Relaxed structures from a DFT study of Sr on Hf's site next to interstitial H in HfO2 (P21/c)

They can include metastable forms and reference structures, such as a clean host or a free molecule. Learned potentials proposed many of the starting structures, and made any amorphous part.

A periodic cell (HHf47O96Sr, charge -1), relaxed in HSE06:
145
Lattice="-4.2489 10.3633 -5.2169 4.2489 10.3633 5.2169 11.0918 -5.1816 -5.2374" pbc="T T T"
Hf 7.717 5.393 -8.931
O 6.16 6.577 -7.952
O 6.505 4.016 -7.903
O 6.672 9.053 -7.74
O 8.462 6.022 -7.024
O 3.331 6.066 -7.038
O 8.508 11.246 -7.045
O 8.446 0.562 -6.948
Hf 5.038 4.996 -6.765
Hf 5.077 10.155 -6.755
H 8.035 -0.144 -6.431
Sr 7.293 2.511 -6.348
Hf 2.18 7.575 -6.308
Hf 7.303 7.567 -6.334
O 9.054 -1.738 -6.053
O 3.892 3.447 -6.047
O 9.322 3.44 -6.002
O -1.186 8.618 -6.013
O 3.909 8.637 -6.033
O 9.038 8.64 -6.045
O 5.726 6.515 -5.366
O 10.88 11.61 -5.396
O 10.866 -3.941 -5.345
O 10.891 1.213 -5.332
O 0.622 6.447 -5.323
O 10.859 6.444 -5.341
O 0.619 11.615 -5.312
O 5.721 11.633 -5.341
O 5.593 1.167 -5.219
O 6.052 4.08 -5.052
O 1.11 9.112 -5.109
O 6.222 9.133 -5.133
O 2.933 6.918 -4.415
O 8.038 6.911 -4.433
O -2.167 12.1 -4.4
O 2.914 12.123 -4.385
O 8.036 12.074 -4.448
O 8.109 1.688 -4.229
Hf 4.664 7.997 -4.155
Hf 9.752 13.178 -4.159
Hf 9.756 -2.365 -4.144
Hf 4.647 2.802 -4.139
Hf 9.768 2.804 -4.128
Hf -0.467 7.993 -4.117
Hf 9.752 7.977 -4.144
Hf -0.445 13.172 -4.13
Hf 4.651 13.172 -4.143
Hf 11.966 10.533 -3.777
Hf 12.001 0.219 -3.701
Hf 6.855 0.25 -3.68
Hf 1.78 5.408 -3.705
Hf 6.849 5.421 -3.703
Hf 12.013 5.393 -3.711
Hf 1.77 10.581 -3.701
Hf 6.878 10.579 -3.709
Hf 6.844 15.759 -3.713
O 8.582 -0.89 -3.409
O 3.47 4.327 -3.413
O 8.583 4.337 -3.442
O -1.636 9.506 -3.414
O 3.496 9.519 -3.44
O 8.571 9.465 -3.422
O 8.472 14.623 -3.423
O 3.491 14.704 -3.434
O 10.367 11.598 -2.873
O 10.457 1.326 -2.709
O 5.289 1.356 -2.668
O 0.176 6.503 -2.703
O 5.298 6.527 -2.73
O 10.424 6.508 -2.733
O 0.222 11.718 -2.723
O 5.305 11.699 -2.736
O 5.282 16.893 -2.727
O 5.781 -1.335 -2.506
O 0.735 3.812 -2.508
O 5.784 3.854 -2.48
O 10.898 3.851 -2.508
O 0.694 9.028 -2.517
O 5.795 9.027 -2.514
O 10.921 9.008 -2.521
O 0.689 14.216 -2.497
O 5.766 14.211 -2.507
O 2.501 0.833 -1.789
O 2.485 6.043 -1.799
O 12.749 6.038 -1.817
O 7.612 6.06 -1.799
O 2.499 11.207 -1.795
O 7.605 11.229 -1.815
O 2.493 16.397 -1.781
O 7.571 0.82 -1.732
Hf 4.233 -0.217 -1.518
Hf -0.731 4.904 -1.528
Hf 4.219 4.971 -1.53
Hf 9.323 4.963 -1.548
Hf 4.232 10.146 -1.539
Hf -0.857 10.167 -1.52
Hf 9.345 10.182 -1.534
Hf -0.884 15.329 -1.538
Hf 4.223 15.338 -1.527
Hf 1.362 2.34 -1.071
Hf 6.431 2.381 -1.081
Hf 11.549 2.373 -1.102
Hf 11.557 7.525 -1.103
Hf 1.329 7.584 -1.063
Hf 6.454 7.571 -1.091
Hf 1.342 12.732 -1.094
Hf 6.438 12.744 -1.1
Hf 1.331 17.928 -1.089
O 3.068 3.444 -0.814
O 8.158 3.45 -0.827
O 13.274 3.464 -0.828
O 3.09 8.612 -0.833
O 8.177 8.653 -0.811
O 3.064 13.803 -0.834
O 4.895 6.441 -0.125
O 9.979 6.44 -0.132
O 4.867 11.612 -0.129
O 0.275 3.898 0.104
O 5.357 3.935 0.117
O 10.451 3.93 0.087
O 5.376 9.115 0.099
O 10.533 9.096 0.081
O 0.247 14.275 0.102
O 5.356 14.303 0.098
O 0.265 19.455 0.07
O 0.417 9.12 0.15
O 2.099 6.901 0.809
O 7.187 6.93 0.812
O 12.303 6.884 0.782
O 2.08 12.092 0.8
O 7.132 12.124 0.821
O 2.045 17.279 0.884
Hf 3.808 7.985 1.073
Hf 8.917 8.008 1.066
Hf 3.805 13.157 1.065
Hf 6.021 5.406 1.516
Hf 6.017 10.577 1.513
O 2.63 4.318 1.796
O 2.659 9.505 1.801
O 7.741 9.509 1.798
O 2.675 14.679 1.771
O 4.457 6.519 2.477
O 4.454 11.69 2.496
O 4.952 9.016 2.706
Hf 3.379 10.139 3.688

A periodic cell (HHf47O96Sr, charge -2, net moment 1 μB), relaxed in HSE06:
145
Lattice="-4.2489 10.3633 -5.2169 4.2489 10.3633 5.2169 11.0918 -5.1816 -5.2374" pbc="T T T"
Hf 7.716 5.413 -8.941
O 6.531 4.012 -7.893
O 6.156 6.579 -7.949
O 6.669 9.059 -7.727
O 8.495 0.646 -7.075
O 3.334 6.062 -7.028
O 8.477 6.067 -7.046
O 8.502 11.253 -7.041
Hf 5.052 4.991 -6.762
Hf 5.074 10.154 -6.748
Sr 7.274 2.439 -6.339
Hf 2.173 7.572 -6.296
Hf 7.304 7.575 -6.33
O 9.071 -1.795 -6.064
O 3.9 3.441 -6.047
O -1.188 8.624 -6.019
O 3.908 8.634 -6.03
O 9.029 8.662 -6.032
O 9.207 3.575 -5.936
O 5.73 6.515 -5.365
O 10.864 11.632 -5.39
O 10.861 -3.935 -5.345
O 10.86 1.259 -5.342
O 0.62 6.443 -5.325
O 10.859 6.453 -5.346
O 0.614 11.622 -5.305
O 5.717 11.634 -5.339
O 5.575 1.151 -5.2
O 1.11 9.113 -5.097
O 6.215 9.136 -5.122
O 6.054 4.076 -5.045
O 2.937 6.911 -4.414
O 8.046 6.906 -4.437
O -2.193 12.148 -4.398
O 2.916 12.123 -4.382
O 8.026 12.082 -4.44
O 8.101 1.703 -4.204
Hf 4.658 7.994 -4.151
Hf 9.759 13.177 -4.156
Hf 9.76 -2.36 -4.147
Hf 4.65 2.8 -4.13
Hf 9.765 2.814 -4.115
Hf -0.49 7.99 -4.088
Hf 9.76 7.991 -4.14
Hf -0.461 13.187 -4.128
Hf 4.652 13.175 -4.14
Hf 6.86 0.243 -3.686
Hf 11.989 0.224 -3.709
Hf 1.775 5.394 -3.695
Hf 6.857 5.42 -3.702
Hf 12.006 5.396 -3.713
Hf 1.763 10.584 -3.697
Hf 6.877 10.581 -3.7
Hf 11.996 10.561 -3.699
Hf 6.851 15.766 -3.709
O -1.595 9.613 -3.476
O 8.585 -0.886 -3.409
O 3.477 4.317 -3.401
O 8.579 4.339 -3.41
O 3.492 9.52 -3.437
O 8.553 9.455 -3.412
O 8.485 14.632 -3.42
O 3.493 14.708 -3.437
O 10.315 11.603 -2.867
O 10.449 1.328 -2.706
O 5.292 1.357 -2.661
O 0.247 6.488 -2.722
O 5.306 6.527 -2.731
O 10.422 6.503 -2.737
O 0.225 11.744 -2.718
O 5.302 11.702 -2.732
O 5.286 16.893 -2.723
O 5.775 -1.332 -2.494
O 0.71 3.821 -2.512
O 10.896 3.848 -2.505
O 5.794 3.853 -2.474
O 0.701 9.048 -2.499
O 5.785 9.028 -2.507
O 10.89 8.993 -2.52
O 0.687 14.234 -2.49
O 5.769 14.211 -2.506
H -1.453 7.819 -2.155
O 2.493 0.856 -1.781
O 12.732 6.029 -1.814
O 2.52 6.056 -1.796
O 7.612 6.066 -1.79
O 2.496 11.214 -1.792
O 7.599 11.22 -1.805
O 2.497 16.4 -1.793
O 7.568 0.813 -1.725
Hf 4.221 -0.213 -1.504
Hf -0.882 4.945 -1.548
Hf 4.228 4.972 -1.528
Hf 9.327 4.971 -1.537
Hf 4.224 10.149 -1.535
Hf -0.851 10.204 -1.531
Hf 9.357 10.173 -1.527
Hf -0.882 15.343 -1.518
Hf 4.226 15.34 -1.525
Hf 1.335 2.382 -1.077
Hf 6.433 2.377 -1.078
Hf 11.549 2.373 -1.096
Hf 1.328 7.57 -1.073
Hf 6.454 7.576 -1.086
Hf 11.561 7.552 -1.1
Hf 6.443 12.742 -1.098
Hf 1.343 12.755 -1.083
Hf 1.331 17.928 -1.09
O 3.062 3.459 -0.811
O 8.16 3.451 -0.82
O 13.267 3.468 -0.823
O 3.082 8.621 -0.825
O 8.168 8.657 -0.8
O 3.078 13.796 -0.844
O 4.895 6.445 -0.121
O 9.977 6.443 -0.124
O 4.872 11.608 -0.127
O 0.252 3.927 0.121
O 5.356 3.936 0.121
O 10.454 3.934 0.093
O 0.387 9.121 0.141
O 5.371 9.116 0.106
O 10.514 9.08 0.099
O 0.247 14.28 0.113
O 5.365 14.298 0.095
O 0.261 19.468 0.068
O 2.091 6.9 0.803
O 7.183 6.933 0.816
O 12.298 6.891 0.794
O 2.083 12.086 0.801
O 7.129 12.129 0.827
O 2.047 17.284 0.82
Hf 3.803 7.989 1.075
Hf 8.916 8.011 1.076
Hf 3.82 13.154 1.071
Hf 6.019 5.409 1.518
Hf 6.017 10.581 1.524
O 2.672 14.658 1.729
O 2.628 4.336 1.805
O 2.644 9.498 1.805
O 7.735 9.514 1.808
O 4.455 6.526 2.478
O 4.444 11.687 2.498
O 4.942 9.026 2.704
Hf 3.37 10.144 3.691
